Relaxed structures: In0.5Ga0.5P/In0.0625Al0.9375As0.6875P0.3125 on GaAs(001)

Each layer is strained to the substrate's lattice, and an alloy is one quasirandom cell.

A superlattice of the two layers (Al22As15Ga12In14P33), relaxed in r2SCAN:
96
Lattice="7.9917 0 0 0 7.9917 0 0 0 33.8059" pbc="T T T"
Ga 7.987 4.025 0.579
Ga 3.999 4.056 0.649
Ga 4.012 7.929 0.646
In 7.974 7.976 0.636
P 1.982 4.011 1.898
P 6.005 4.089 1.955
P 2.106 7.985 2.011
P 5.885 7.891 2.085
Ga 5.965 5.949 3.44
In 2.042 2.04 3.475
In 5.959 2.035 3.464
In 2.02 5.959 3.495
P 7.867 5.989 4.831
P 0.001 1.992 4.941
P 4.116 5.882 4.932
P 4.004 2.111 5.062
Ga 4.04 4.037 6.418
In 7.954 4.027 6.416
In 4.035 7.955 6.412
In 7.944 7.95 6.418
P 2.107 4.104 7.78
P 5.887 3.998 7.898
P 1.994 7.88 7.894
P 5.988 0.006 8.013
Ga 2.034 5.955 9.243
In 2.03 2.03 9.253
Ga 5.952 2.035 9.27
Ga 5.961 5.964 9.254
P 7.99 5.883 10.51
P 7.879 2.112 10.622
P 4 5.993 10.617
P 4.101 1.99 10.729
Ga 4.028 4.028 11.971
Ga 7.944 4.038 11.983
Ga 4.036 7.95 12.004
In 7.954 7.957 11.971
P 2.006 3.999 13.213
P 2.094 0 13.329
P 5.966 4.104 13.361
P 5.9 7.875 13.461
In 2.04 2.04 14.802
In 5.95 2.021 14.828
In 2.038 5.955 14.803
Ga 5.943 5.96 14.85
P 7.903 5.894 16.184
P 0.01 2.091 16.288
P 4.072 5.979 16.339
P 3.983 2 16.425
Al 7.98 4.023 17.626
Al 4.005 4.008 17.688
In 0.021 7.955 17.653
Al 3.969 7.971 17.692
As 1.978 4.027 19.075
As 6.013 4.009 19.089
P 2.081 7.964 19.132
As 5.91 7.98 19.161
Al 1.968 1.961 20.442
Al 6.033 2.012 20.498
Al 2.008 6.032 20.512
Al 5.991 5.981 20.542
P 0.012 1.982 21.833
As 3.99 1.995 21.842
P 0.005 6.01 21.846
P 3.997 6.001 21.857
Al 7.955 0 23.195
Al 0.009 3.996 23.15
Al 3.992 4.037 23.183
Al 4.037 7.955 23.228
As 2.003 4.003 24.578
As 5.993 4.001 24.576
As 1.992 7.987 24.59
P 6.003 7.987 24.586
Al 2.014 2.005 25.987
Al 5.978 1.957 25.955
Al 2.008 5.989 25.997
Al 5.984 6.035 25.965
As 7.987 2.074 27.347
As 4 1.969 27.424
As 7.987 5.919 27.351
As 3.999 6.024 27.43
Al 4.003 3.993 28.809
Al 7.988 4 28.835
Al 3.953 0.005 28.91
In 0.043 7.989 28.901
As 2.014 3.996 30.241
As 5.983 4.003 30.244
P 2.094 0.003 30.387
As 5.902 7.989 30.377
Al 1.993 1.996 31.687
Al 6.014 2.037 31.698
Al 2.032 5.998 31.686
Al 5.969 5.96 31.722
P 0 2.087 32.998
P 0.011 5.915 32.956
As 4.012 2.008 33.103
P 3.993 5.981 33.065
